Relaxed point defects in Al2Si4O11 (P-1)

Each is one defect in a periodic cell, named by the atoms that it adds and removes. Nearby atoms may have rearranged, and its site needn't be the most stable one. Unless it was free, the lattice is the bulk crystal's, which may come from another functional.

One interstitial H atom (Al8HO44Si16, charge -1), loosely relaxed in r2SCAN+rVV10:
69
Lattice="10.3635 0.0062 0.0356 0.7719 4.7227 -9.2026 4.9682 9.111 0.0034" pbc="T T T"
Al 7.445 5.518 -9.166
Al 12.233 8.372 -9.151
Al 4.714 10.166 -9.167
Al 9.459 13.009 -9.167
O 5.952 4.735 -9.054
O 3.291 9.267 -9.053
H 1.052 4.253 -8.151
O 3.448 5.089 -8.104
O 11.825 6.966 -8.052
O 14.51 11.655 -8.071
O 8.852 5.182 -8.044
O 6.874 7.043 -8.034
O 6.046 9.632 -8.043
O 11.178 9.618 -8.024
O 9.299 11.575 -8.045
Si 3.735 5.318 -6.518
Si 6.464 6.903 -6.465
Si 14.175 11.512 -6.489
Si 8.978 5.345 -6.419
Si 11.627 6.925 -6.429
Si 6.274 9.86 -6.441
Si 11.474 9.891 -6.445
Si 8.979 11.472 -6.449
O 4.989 6.302 -6.259
O 7.545 10.806 -6.161
O 12.711 10.891 -6.215
O 10.162 6.374 -6.043
O 4.047 3.865 -5.854
O 9.263 3.872 -5.81
O 7.58 5.918 -5.821
O 2.416 5.972 -5.842
O 6.527 8.387 -5.809
O 11.786 8.424 -5.83
O 4.931 10.54 -5.848
O 10.14 10.547 -5.793
O 6.044 3.287 -3.342
O 11.233 3.285 -3.312
O 4.392 5.4 -3.334
O 9.603 5.423 -3.329
O 13.698 7.818 -3.307
O 8.529 7.876 -3.346
O 6.907 9.96 -3.339
O 12.127 9.96 -3.312
O 5.967 7.457 -3.114
O 3.458 2.943 -3.005
O 8.627 3.007 -2.954
O 11.119 7.543 -2.998
Si 2.001 2.324 -2.676
Si 7.193 2.34 -2.69
Si 4.692 3.933 -2.72
Si 9.894 3.955 -2.698
Si 4.511 6.903 -2.718
Si 9.669 6.922 -2.709
Si 7.148 8.481 -2.734
Si 12.382 8.493 -2.655
O 1.756 2.237 -1.073
O 6.819 2.203 -1.109
O 4.918 4.169 -1.118
O 10.181 4.22 -1.112
O 4.296 6.812 -1.103
O 9.345 6.827 -1.112
O 7.328 8.633 -1.116
O 12.549 8.646 -1.044
O 15.083 9.55 -0.998
Al 1.176 0.715 -0.058
O 7.687 4.567 -0.09
Al 6.256 3.69 0.006
Al 9.137 5.413 0.005
Al 14.164 8.429 -0.011

One interstitial H atom (Al8HO44Si16, atomic moments summing to 0.3 μB), loosely relaxed in r2SCAN+rVV10:
69
Lattice="10.3635 0.0062 0.0356 0.7719 4.7227 -9.2026 4.9682 9.111 0.0034" pbc="T T T"
O 6.014 4.728 -9.172
O 6.054 13.31 -8.273
O 3.558 5.162 -8.125
O 8.847 5.192 -8.079
O 11.835 6.963 -8.077
O 6.859 7.071 -8.077
O 11.111 9.602 -8.058
O 5.96 9.655 -8.092
O 9.278 11.625 -8.084
O 14.38 11.608 -8.108
H 6.518 12.522 -7.918
Si 3.797 5.366 -6.519
Si 6.497 6.957 -6.49
Si 6.216 9.901 -6.494
Si 11.382 9.874 -6.469
Si 8.933 11.508 -6.492
Si 14.071 11.485 -6.509
Si 8.976 5.341 -6.442
Si 11.635 6.916 -6.445
O 7.423 10.963 -6.282
O 5.027 6.361 -6.229
O 12.6 10.897 -6.226
O 10.194 6.318 -6.067
O 4.074 3.893 -5.882
O 9.207 3.853 -5.857
O 2.451 5.992 -5.875
O 7.605 5.968 -5.852
O 11.736 8.42 -5.851
O 6.581 8.454 -5.862
O 4.846 10.519 -5.892
O 10.02 10.502 -5.839
O 5.964 3.321 -3.408
O 11.162 3.306 -3.369
O 4.312 5.433 -3.373
O 9.569 5.466 -3.376
O 8.549 7.938 -3.363
O 13.724 7.908 -3.357
O 6.837 9.967 -3.382
O 12.053 9.999 -3.371
O 5.968 7.459 -3.105
O 3.382 2.962 -3.023
O 8.562 3.038 -3.03
O 11.148 7.542 -2.978
Si 7.12 2.388 -2.762
Si 4.618 3.959 -2.77
Si 9.827 3.989 -2.758
Si 4.486 6.925 -2.767
Si 7.151 8.502 -2.77
Si 1.922 2.342 -2.74
Si 9.672 6.952 -2.736
Si 12.381 8.549 -2.72
O 6.784 2.27 -1.168
O 4.863 4.204 -1.171
O 10.083 4.221 -1.158
O 1.596 2.207 -1.144
O 9.321 6.846 -1.146
O 4.236 6.864 -1.139
O 7.311 8.69 -1.137
O 12.652 8.786 -1.121
O 7.603 4.646 -0.107
Al 1.296 0.758 -0.009
Al 6.682 0.877 -0.006
Al 6.199 3.732 -0.042
Al 11.36 3.665 0.004
O 12.801 4.535 0.036
Al 3.861 5.426 -0.035
Al 9.079 5.438 -0.032
Al 8.733 8.312 -0.014
Al 14.055 8.351 0.025

One interstitial H atom (Al18HO99Si36, charge +1), loosely relaxed in r2SCAN+rVV10:
154
Lattice="1.9258 -9.2751 9.2187 3.6831 -8.9375 -9.172 13.0612 -4.5462 0.0517" pbc="T T T"
O 14.393 -13.118 -8.004
O 7.269 -11.181 -8.005
O 12.436 -11.193 -7.997
Si 9.366 -12.931 -6.388
Si 14.563 -12.918 -6.364
Si 6.905 -11.314 -6.415
Si 12.071 -11.319 -6.407
Si 6.716 -8.358 -6.387
O 5.42 -11.895 -6.196
O 10.604 -11.925 -6.163
O 15.806 -11.937 -6.091
O 14.841 -14.39 -5.761
O 8.013 -12.294 -5.764
O 13.199 -12.297 -5.777
O 6.999 -9.826 -5.773
O 12.157 -9.836 -5.761
O 5.348 -7.726 -5.795
O 6.438 -14.874 -3.359
O 4.789 -12.766 -3.361
O 3.736 -10.318 -3.37
O 7.282 -8.214 -3.352
O 6.239 -5.765 -3.359
O 12.667 -17.312 -3.326
O 11.613 -14.87 -3.336
O 9.952 -12.78 -3.337
O 15.158 -12.76 -3.316
O 8.916 -10.325 -3.346
O 14.099 -10.323 -3.325
O 12.446 -8.229 -3.315
O 6.326 -10.671 -2.952
O 3.643 -6.113 -2.979
O 9.03 -15.244 -2.91
O 14.213 -15.216 -2.927
O 11.502 -10.689 -2.92
O 8.831 -6.12 -2.921
Si 7.555 -15.837 -2.707
Si 12.745 -15.825 -2.683
Si 5.093 -14.223 -2.728
Si 10.27 -14.234 -2.696
Si 15.454 -14.222 -2.679
Si 4.858 -11.279 -2.712
Si 10.028 -11.296 -2.687
Si 15.238 -11.274 -2.674
Si 7.571 -9.679 -2.715
Si 12.748 -9.701 -2.691
Si 7.355 -6.733 -2.698
Si 12.525 -6.746 -2.691
Si 4.89 -5.126 -2.728
O 13.259 -18.508 -1.093
O 7.16 -15.984 -1.115
O 12.397 -15.943 -1.09
O 5.366 -13.97 -1.131
O 10.534 -13.983 -1.1
O 15.717 -13.974 -1.083
O 4.497 -11.413 -1.122
O 9.657 -11.431 -1.1
O 14.898 -11.392 -1.08
O 7.829 -9.431 -1.117
O 13.011 -9.438 -1.093
O 6.996 -6.859 -1.11
O 12.185 -6.847 -1.075
O 5.158 -4.876 -1.129
O 10.365 -4.837 -1.13
H 0.623 -1.063 -0.281
Al 4.343 -12.805 0.029
Al 3.942 -9.966 0.031
Al 9.107 -9.981 0.047
O 5.383 -9.116 0.036
O 10.544 -9.117 0.031
Al 6.822 -8.26 0.039
Al 6.45 -5.414 0.043
O 2.669 -4.492 -0.031
Al 4.144 -3.702 0.011
Al 9.319 -3.672 0.038
Al 9.4 -19.076 0.066
Al 14.527 -19.057 0.078
O 15.992 -18.251 0.094
O 10.82 -18.202 0.069
Al 7.141 -17.303 0.078
Al 12.253 -17.332 0.066
Al 6.619 -14.514 0.05
Al 11.835 -14.498 0.061
O 8.105 -13.745 0.1
O 13.265 -13.625 0.055
Al 9.515 -12.829 0.06
Al 14.719 -12.793 0.069
Al 14.327 -9.953 0.058
Al 11.998 -8.3 0.054
Al 11.516 -5.459 0.077
O 7.926 -4.605 0.081
O 0.159 -0.279 0.077
O 8.383 -17.87 1.221
O 13.543 -17.878 1.229
O 6.396 -15.986 1.166
O 11.687 -15.9 1.216
O 5.637 -13.351 1.191
O 10.819 -13.341 1.217
O 3.784 -11.37 1.181
O 8.953 -11.379 1.198
O 14.181 -11.339 1.219
O 2.935 -8.8 1.187
O 8.11 -8.801 1.204
O 13.299 -8.777 1.217
O 6.269 -6.812 1.187
O 11.417 -6.831 1.208
O 5.431 -4.234 1.18
Si 13.793 -17.643 2.832
Si 6.128 -16.054 2.799
Si 11.34 -16.019 2.809
Si 5.908 -13.092 2.789
Si 11.097 -13.077 2.809
Si 3.439 -11.491 2.774
Si 8.617 -11.495 2.794
Si 13.807 -11.472 2.805
Si 8.366 -8.553 2.803
Si 3.199 -8.548 2.783
Si 13.572 -8.528 2.817
Si 11.074 -6.955 2.81
Si 5.907 -6.94 2.776
O 7.148 -12.104 3.033
O 12.327 -12.062 3.03
O 9.607 -7.552 3.044
O 4.435 -7.543 3.019
O 15.038 -16.654 3.085
O 9.866 -16.622 3.062
O 6.225 -14.561 3.401
O 4.565 -12.456 3.427
O 9.747 -12.45 3.448
O 3.508 -10.007 3.426
O 8.683 -10.01 3.437
O 13.894 -9.984 3.449
O 7.022 -7.909 3.435
O 12.217 -7.9 3.448
O 5.983 -5.452 3.42
O 12.45 -16.997 3.463
O 11.421 -14.533 3.451
O 14.914 -12.449 3.469
O 10.646 -10.473 5.845
O 3.801 -8.398 5.848
O 13.343 -15.042 5.881
O 6.521 -12.937 5.857
O 11.69 -12.93 5.86
O 5.467 -10.491 5.854
O 2.866 -10.851 6.307
O 8.067 -10.837 6.263
O 13.237 -10.844 6.277
Si 11.99 -14.388 6.488
Si 6.604 -11.454 6.498
Si 11.76 -11.44 6.502
Si 4.123 -9.854 6.47
Si 9.303 -9.827 6.484
O 6.247 -11.568 8.09
O 11.391 -11.576 8.09
O 4.364 -9.607 8.095

One O vacancy (Al8O43Si16, charge -2), loosely relaxed in r2SCAN+rVV10:
67
Lattice="10.3635 0.0062 0.0356 0.7719 4.7227 -9.2026 4.9682 9.111 0.0034" pbc="T T T"
O 8.481 9.213 -9.086
O 11.067 4.723 -8.833
O 3.451 4.997 -8.052
O 6.782 7.031 -8.055
O 5.992 9.632 -8.062
O 8.581 5.051 -8.014
O 12.032 7.039 -8.019
O 11.215 9.611 -8.026
O 9.31 11.554 -8.05
O 14.429 11.569 -8.035
Si 3.733 5.269 -6.47
Si 8.905 5.311 -6.451
Si 6.436 6.905 -6.472
Si 6.232 9.859 -6.473
Si 8.957 11.434 -6.461
Si 14.126 11.475 -6.45
Si 11.635 6.887 -6.447
Si 11.446 9.839 -6.42
O 4.964 6.282 -6.237
O 10.144 6.324 -6.219
O 7.49 10.833 -6.202
O 12.667 10.851 -6.155
O 4.065 3.814 -5.836
O 9.224 3.854 -5.804
O 2.375 5.888 -5.835
O 7.569 5.963 -5.793
O 6.503 8.395 -5.833
O 11.741 8.373 -5.804
O 4.904 10.524 -5.83
O 10.079 10.465 -5.815
O 5.995 3.305 -3.403
O 6.923 9.922 -3.355
O 12.028 9.958 -3.357
O 11.186 3.235 -3.341
O 9.663 5.43 -3.339
O 8.51 7.823 -3.328
O 5.913 7.364 -3.126
O 8.57 3.024 -2.961
O 11.151 7.61 -3.003
O 3.433 3 -2.941
Si 4.658 4.197 -2.863
Si 7.105 2.34 -2.752
Si 4.236 7.204 -2.813
Si 7.091 8.402 -2.774
Si 2.01 2.312 -2.73
Si 9.864 3.939 -2.727
Si 9.736 6.944 -2.719
Si 12.6 8.504 -2.726
O 14.279 8.905 -2.701
O 4.979 4.259 -1.176
O 1.604 2.169 -1.136
O 6.797 2.229 -1.135
O 10.13 4.177 -1.118
O 9.334 6.781 -1.118
O 4.183 6.862 -1.118
O 7.265 8.627 -1.134
O 12.453 8.675 -1.042
Al 3.965 5.418 -0.092
O 5.033 0.084 0.003
Al 1.372 0.779 0.002
Al 6.551 0.806 -0.036
Al 6.232 3.683 -0.036
Al 11.458 3.673 0.013
O 2.525 4.531 -0.031
Al 9.136 5.37 0.012
Al 8.65 8.21 -0.025
Al 13.864 8.241 -0.002

One O vacancy (Al8O43Si16, charge -1, atomic moments summing to 0.2 μB), relaxed in r2SCAN+rVV10:
67
Lattice="10.3635 0.0062 0.0356 0.7719 4.7227 -9.2026 4.9682 9.111 0.0034" pbc="T T T"
Al 6.988 8.426 -9.185
Al 12.189 8.376 -9.164
O 13.616 9.285 -9.163
Al 14.997 13.189 -9.164
O 3.433 5.084 -8.1
O 14.49 11.669 -8.081
O 8.801 5.211 -8.03
O 6.803 7.031 -8.048
O 11.821 6.999 -8.03
O 5.978 9.627 -8.05
O 11.18 9.63 -8.03
O 9.308 11.597 -8.042
Si 3.696 5.309 -6.505
Si 6.422 6.905 -6.468
Si 6.238 9.868 -6.454
Si 8.957 11.472 -6.454
Si 14.16 11.538 -6.492
Si 8.952 5.373 -6.41
Si 11.601 6.938 -6.415
Si 11.461 9.9 -6.444
O 4.954 6.291 -6.248
O 7.528 10.789 -6.186
O 12.696 10.907 -6.228
O 10.12 6.423 -6.029
O 4.007 3.858 -5.837
O 9.231 3.895 -5.806
O 7.546 5.938 -5.816
O 2.385 5.977 -5.826
O 6.482 8.393 -5.823
O 11.778 8.441 -5.815
O 4.909 10.563 -5.846
O 10.121 10.55 -5.799
O 5.975 3.291 -3.365
O 6.864 9.948 -3.358
O 11.187 3.28 -3.318
O 4.32 5.401 -3.348
O 9.613 5.45 -3.341
O 8.55 7.906 -3.348
O 13.711 7.863 -3.336
O 12.092 9.985 -3.328
O 5.976 7.42 -3.135
O 8.568 3.054 -2.976
O 3.4 2.936 -2.937
O 11.142 7.551 -2.916
Si 7.144 8.47 -2.753
Si 1.936 2.305 -2.673
Si 7.14 2.37 -2.709
Si 4.635 3.941 -2.719
Si 9.858 3.975 -2.709
Si 4.496 6.903 -2.748
Si 9.674 6.938 -2.696
Si 12.4 8.533 -2.658
O 1.606 2.174 -1.083
O 6.789 2.244 -1.121
O 4.916 4.211 -1.133
O 10.12 4.217 -1.114
O 4.276 6.842 -1.133
O 9.292 6.811 -1.116
O 7.293 8.631 -1.134
O 12.662 8.758 -1.062
O 5.177 0.004 0.018
Al 1.1 0.655 0.001
Al 6.657 0.826 0.022
O 7.663 4.559 0.018
Al 9.109 5.415 0.022
Al 3.907 5.467 0.002
Al 8.666 8.293 0.017

One O vacancy (Al8O43Si16, charge +1, atomic moments summing to 0.5 μB), loosely relaxed in r2SCAN+rVV10:
67
Lattice="10.3635 0.0062 0.0356 0.7719 4.7227 -9.2026 4.9682 9.111 0.0034" pbc="T T T"
Al 12.119 8.344 -9.151
Al 7.335 5.641 -9.125
Al 4.654 10.012 -9.084
Al 9.521 12.95 -9.141
Al 14.6 13.203 -9.073
O 13.571 9.206 -9.011
O 5.999 4.662 -8.908
O 14.532 11.633 -8.182
O 3.441 4.977 -8.032
O 8.77 5.265 -8.016
O 11.893 6.895 -8.04
O 6.809 7.092 -8.015
O 11.097 9.511 -8.025
O 6.02 9.616 -8.012
O 9.306 11.527 -8.03
Si 11.453 9.837 -6.463
Si 14.135 11.505 -6.538
Si 3.74 5.254 -6.443
Si 8.939 5.397 -6.372
Si 6.415 6.921 -6.433
Si 11.658 6.892 -6.409
Si 6.256 9.861 -6.403
Si 8.99 11.425 -6.428
O 12.672 10.889 -6.347
O 4.955 6.289 -6.235
O 7.527 10.805 -6.157
O 10.166 6.383 -6.06
O 9.243 3.877 -5.906
O 4.891 10.563 -5.892
O 4.08 3.807 -5.797
O 2.394 5.89 -5.804
O 7.552 5.963 -5.783
O 6.459 8.393 -5.755
O 11.856 8.396 -5.832
O 10.132 10.476 -5.778
O 11.149 3.282 -3.379
O 9.565 5.436 -3.364
O 4.318 5.494 -3.356
O 8.585 7.903 -3.392
O 6.88 9.98 -3.384
O 5.968 3.38 -3.348
O 12.01 10.013 -3.333
O 13.766 7.998 -3.241
O 11.173 7.506 -2.966
O 3.382 3.024 -2.939
O 8.56 3.001 -2.948
O 6.025 7.483 -2.937
Si 1.93 2.355 -2.741
Si 7.09 2.401 -2.712
Si 4.618 4.023 -2.736
Si 9.83 3.966 -2.732
Si 9.686 6.921 -2.723
Si 4.523 6.974 -2.71
Si 7.245 8.535 -2.746
Si 12.348 8.567 -2.69
O 7.537 8.813 -1.159
O 1.576 2.218 -1.146
O 6.683 2.258 -1.128
O 10.125 4.215 -1.143
O 4.873 4.328 -1.126
O 9.35 6.827 -1.121
O 12.555 8.795 -1.071
O 5.022 8.905 -0.311
O 7.636 4.601 -0.167
Al 1.435 0.774 -0.047
Al 6.218 3.742 0.004
Al 9.101 5.4 -0.013

One O vacancy (Al8O43Si16, charge +2), relaxed in HSE06:
67
Lattice="10.3635 0.0062 0.0356 0.7719 4.7227 -9.2026 4.9682 9.111 0.0034" pbc="T T T"
Al 2.686 5.864 -9.196
Al 4.73 10.074 -9.17
Al 9.521 12.926 -9.155
O 8.79 5.001 -8.116
O 12.018 6.927 -8.105
O 3.616 5.052 -7.981
O 6.86 7.022 -8.045
O 6.002 9.58 -8.008
O 11.168 9.578 -8.027
O 14.452 11.49 -7.962
O 9.331 11.566 -8.006
Si 8.993 5.238 -6.463
Si 11.703 6.849 -6.461
Si 3.854 5.276 -6.361
Si 6.532 6.898 -6.445
Si 6.278 9.83 -6.411
Si 11.418 9.813 -6.421
Si 8.972 11.429 -6.415
O 10.248 6.214 -6.284
Si 14.132 11.378 -6.35
O 5.07 6.294 -6.157
O 12.653 10.808 -6.152
O 7.482 10.874 -6.192
O 7.657 5.894 -5.871
O 11.761 8.335 -5.853
O 4.122 3.804 -5.773
O 9.263 3.788 -5.819
O 2.47 5.915 -5.832
O 6.627 8.374 -5.796
O 4.913 10.427 -5.773
O 10.067 10.423 -5.788
O 6.036 3.422 -3.376
O 11.19 3.416 -3.392
O 9.477 5.471 -3.368
O 11.982 10.041 -3.39
O 4.344 5.512 -3.311
O 13.637 7.935 -3.331
O 8.451 7.952 -3.293
O 6.846 10.058 -3.346
O 3.451 3.04 -3.009
O 8.622 2.971 -2.972
O 11.037 7.548 -3.011
O 5.86 7.632 -2.883
Si 1.972 2.468 -2.814
Si 9.826 4.015 -2.753
Si 12.251 8.569 -2.803
Si 7.131 2.416 -2.749
Si 4.686 4.034 -2.744
Si 9.575 6.947 -2.72
Si 4.403 6.999 -2.703
Si 7.114 8.608 -2.702
O 6.773 2.279 -1.158
O 1.65 2.353 -1.202
O 10.102 4.264 -1.156
O 12.484 8.791 -1.183
O 4.939 4.27 -1.138
O 9.25 6.824 -1.119
O 4.091 6.923 -1.058
O 7.316 8.844 -1.049
O 5.18 0.009 0.019
Al 6.583 0.919 -0.009
Al 6.241 3.715 0.015
Al 11.376 3.773 0.004
O 2.485 4.559 -0.003
O 7.667 4.562 0.018
Al 9.093 5.408 0.023
Al 13.417 7.98 0.031

One O vacancy (Al8O43Si16, charge +1, atomic moments summing to 0.3 μB), loosely relaxed in HSE06:
67
Lattice="10.3635 0.0062 0.0356 0.7719 4.7227 -9.2026 4.9682 9.111 0.0034" pbc="T T T"
Al 9.485 12.966 -9.18
O 8.818 5.119 -8.063
O 11.899 6.949 -8.059
O 3.466 5.021 -8.038
O 6.844 7.027 -8.048
O 5.99 9.6 -8.031
O 11.169 9.591 -8.027
O 9.326 11.582 -8.024
O 14.54 11.612 -8.019
Si 6.468 6.898 -6.467
Si 3.761 5.284 -6.438
Si 8.963 5.316 -6.421
Si 11.645 6.905 -6.424
Si 6.259 9.842 -6.438
Si 11.446 9.863 -6.44
Si 8.97 11.447 -6.438
Si 14.158 11.466 -6.427
O 4.998 6.287 -6.249
O 7.504 10.833 -6.202
O 12.685 10.866 -6.234
O 10.18 6.322 -6.129
O 4.059 3.828 -5.809
O 9.26 3.849 -5.818
O 2.413 5.936 -5.835
O 7.583 5.907 -5.842
O 6.547 8.376 -5.814
O 11.782 8.397 -5.833
O 4.913 10.497 -5.817
O 10.105 10.492 -5.796
O 5.999 3.353 -3.369
O 9.557 5.47 -3.35
O 12.046 10.017 -3.355
O 11.191 3.349 -3.348
O 4.324 5.449 -3.332
O 8.523 7.94 -3.322
O 13.693 7.91 -3.329
O 6.846 9.997 -3.347
O 8.6 3.013 -2.963
O 5.926 7.524 -3.035
O 3.419 2.981 -2.93
O 11.108 7.557 -2.917
Si 1.947 2.38 -2.738
Si 7.134 2.398 -2.726
Si 4.659 3.983 -2.725
Si 9.845 4.003 -2.727
Si 4.461 6.941 -2.74
Si 9.638 6.948 -2.697
Si 7.142 8.53 -2.744
Si 12.345 8.561 -2.726
O 1.564 2.234 -1.146
O 6.78 2.264 -1.14
O 10.115 4.245 -1.133
O 4.936 4.255 -1.138
O 9.262 6.819 -1.117
O 4.207 6.897 -1.105
O 7.287 8.727 -1.102
O 12.638 8.824 -1.126
O 5.182 0.006 0.018
Al 1.459 0.867 0.003
Al 6.619 0.88 0.015
Al 6.233 3.712 0.015
Al 11.395 3.719 0.032
O 2.485 4.558 0
O 7.667 4.562 0.019
Al 3.938 5.404 0.006
Al 9.1 5.411 0.023
Al 13.874 8.256 0.035

One O vacancy (Al8O43Si16), loosely relaxed in HSE06:
67
Lattice="10.3635 0.0062 0.0356 0.7719 4.7227 -9.2026 4.9682 9.111 0.0034" pbc="T T T"
O 5.954 4.728 -9.182
Al 7.419 5.567 -9.176
Al 12.186 8.398 -9.162
O 3.257 9.281 -9.2
O 3.38 5.014 -8.078
O 14.583 11.688 -8.058
O 8.802 5.17 -8.034
O 6.826 7.031 -8.049
O 11.863 6.986 -8.033
O 5.983 9.616 -8.047
O 11.176 9.61 -8.03
O 9.315 11.594 -8.04
Si 3.699 5.29 -6.493
Si 6.427 6.895 -6.478
Si 6.246 9.851 -6.454
Si 11.468 9.896 -6.452
Si 8.967 11.458 -6.456
Si 14.178 11.525 -6.482
Si 8.943 5.361 -6.413
Si 11.619 6.943 -6.419
O 4.957 6.273 -6.289
O 12.712 10.899 -6.272
O 7.525 10.793 -6.21
O 10.147 6.382 -6.089
O 4.004 3.841 -5.833
O 9.26 3.888 -5.818
O 7.549 5.929 -5.822
O 2.378 5.952 -5.838
O 6.484 8.377 -5.826
O 11.78 8.437 -5.817
O 10.133 10.544 -5.805
O 4.923 10.552 -5.843
O 5.971 3.302 -3.359
O 11.181 3.292 -3.322
O 4.325 5.41 -3.348
O 9.621 5.469 -3.338
O 8.556 7.916 -3.342
O 13.729 7.896 -3.327
O 6.844 9.957 -3.346
O 12.101 10.005 -3.332
O 5.959 7.464 -3.075
O 8.578 3.053 -2.953
O 3.392 2.948 -2.894
O 11.15 7.573 -2.877
Si 7.163 8.485 -2.751
Si 1.926 2.32 -2.682
Si 7.137 2.387 -2.708
Si 4.636 3.95 -2.713
Si 9.859 3.994 -2.71
Si 4.487 6.903 -2.746
Si 9.68 6.951 -2.687
Si 12.407 8.556 -2.671
O 1.522 2.157 -1.106
O 6.787 2.251 -1.125
O 4.927 4.235 -1.135
O 10.123 4.23 -1.118
O 9.282 6.816 -1.115
O 4.242 6.86 -1.132
O 7.304 8.676 -1.131
O 12.725 8.832 -1.087
Al 1.165 0.691 0.002
Al 6.227 3.71 0.015
O 7.666 4.562 0.015
Al 3.92 5.448 -0.002
Al 9.106 5.414 0.022
Al 8.686 8.278 0.013
Al 14.168 8.432 0.036

One O vacancy (Al8O43Si16, charge -1, atomic moments summing to 0.2 μB), relaxed in HSE06:
67
Lattice="10.3635 0.0062 0.0356 0.7719 4.7227 -9.2026 4.9682 9.111 0.0034" pbc="T T T"
O 13.617 9.286 -9.163
Al 15.012 13.197 -9.165
O 3.428 5.08 -8.107
O 6.803 7.034 -8.051
O 5.981 9.63 -8.054
O 14.494 11.673 -8.086
O 8.8 5.213 -8.039
O 11.819 7.004 -8.038
O 11.177 9.629 -8.034
O 9.303 11.599 -8.046
Si 3.694 5.311 -6.518
Si 6.423 6.903 -6.476
Si 6.237 9.87 -6.463
Si 11.459 9.899 -6.454
Si 8.955 11.473 -6.463
Si 14.158 11.538 -6.503
Si 8.953 5.371 -6.425
Si 11.601 6.935 -6.429
O 4.96 6.28 -6.261
O 7.531 10.783 -6.199
O 12.701 10.896 -6.241
O 10.127 6.409 -6.047
O 3.994 3.858 -5.852
O 4.914 10.573 -5.86
O 9.221 3.893 -5.82
O 7.555 5.944 -5.829
O 2.388 5.982 -5.841
O 6.472 8.393 -5.837
O 11.763 8.437 -5.829
O 10.124 10.559 -5.813
O 5.972 3.282 -3.35
O 11.182 3.27 -3.304
O 4.334 5.405 -3.335
O 9.623 5.45 -3.326
O 8.541 7.899 -3.334
O 13.708 7.859 -3.323
O 6.873 9.95 -3.342
O 12.104 9.983 -3.312
O 5.969 7.433 -3.118
O 8.565 3.059 -2.963
O 3.394 2.947 -2.923
O 11.136 7.563 -2.903
Si 1.937 2.305 -2.66
Si 7.142 2.368 -2.7
Si 4.637 3.942 -2.71
Si 9.859 3.973 -2.7
Si 4.495 6.907 -2.734
Si 9.672 6.939 -2.688
Si 7.142 8.472 -2.738
Si 12.403 8.53 -2.646
O 1.603 2.169 -1.077
O 6.793 2.242 -1.117
O 4.918 4.211 -1.13
O 10.117 4.214 -1.11
O 4.279 6.838 -1.125
O 9.292 6.809 -1.113
O 7.296 8.63 -1.124
O 12.667 8.762 -1.057
O 5.178 0.005 0.018
Al 1.083 0.646 0.002
Al 6.654 0.823 0.022
Al 6.219 3.705 0.017
Al 11.422 3.655 0.035
O 7.663 4.559 0.019
Al 9.106 5.415 0.022
Al 3.904 5.465 0.005
Al 8.67 8.296 0.018

One O vacancy (Al8O43Si16, charge -2), loosely relaxed in HSE06:
67
Lattice="10.3635 0.0062 0.0356 0.7719 4.7227 -9.2026 4.9682 9.111 0.0034" pbc="T T T"
O 5.955 4.728 -9.183
Al 6.993 8.428 -9.184
Al 4.669 10.202 -9.192
Al 9.441 13.036 -9.177
Al 15.059 13.224 -9.164
O 3.488 5.132 -8.118
O 6.8 7.04 -8.055
O 5.983 9.639 -8.058
O 9.305 11.603 -8.051
O 14.429 11.649 -8.098
O 8.792 5.238 -8.047
O 11.808 7.026 -8.047
O 11.181 9.645 -8.04
Si 3.709 5.326 -6.529
Si 6.44 6.91 -6.475
Si 6.241 9.882 -6.469
Si 11.456 9.89 -6.456
Si 8.954 11.484 -6.469
Si 14.148 11.537 -6.514
Si 8.978 5.366 -6.443
Si 11.598 6.915 -6.446
O 4.985 6.281 -6.242
O 7.545 10.775 -6.192
O 12.7 10.875 -6.22
O 10.121 6.424 -6.022
O 4.003 3.868 -5.86
O 4.916 10.58 -5.867
O 9.175 3.886 -5.817
O 2.423 6.021 -5.839
O 7.577 5.957 -5.838
O 6.477 8.404 -5.844
O 11.746 8.427 -5.838
O 10.126 10.568 -5.819
O 5.978 3.277 -3.345
O 11.188 3.265 -3.298
O 4.361 5.42 -3.327
O 9.627 5.442 -3.32
O 13.684 7.826 -3.325
O 8.529 7.889 -3.327
O 6.931 9.96 -3.347
O 12.101 9.977 -3.305
O 5.985 7.421 -3.141
O 8.559 3.07 -2.973
O 3.403 2.973 -2.945
O 11.122 7.563 -2.923
Si 1.956 2.309 -2.651
Si 7.15 2.36 -2.696
Si 4.648 3.956 -2.709
Si 9.863 3.963 -2.695
Si 4.508 6.931 -2.718
Si 9.666 6.936 -2.69
Si 7.129 8.48 -2.722
Si 12.397 8.52 -2.636
O 1.677 2.198 -1.067
O 6.799 2.242 -1.114
O 4.922 4.2 -1.125
O 10.121 4.206 -1.106
O 4.298 6.82 -1.117
O 9.307 6.807 -1.11
O 7.314 8.609 -1.117
O 12.617 8.714 -1.047
Al 1.047 0.623 0.001
Al 6.664 0.81 0.012
Al 11.436 3.644 0.027
O 7.666 4.562 0.017
O 12.848 4.565 0.037
Al 9.112 5.417 0.019
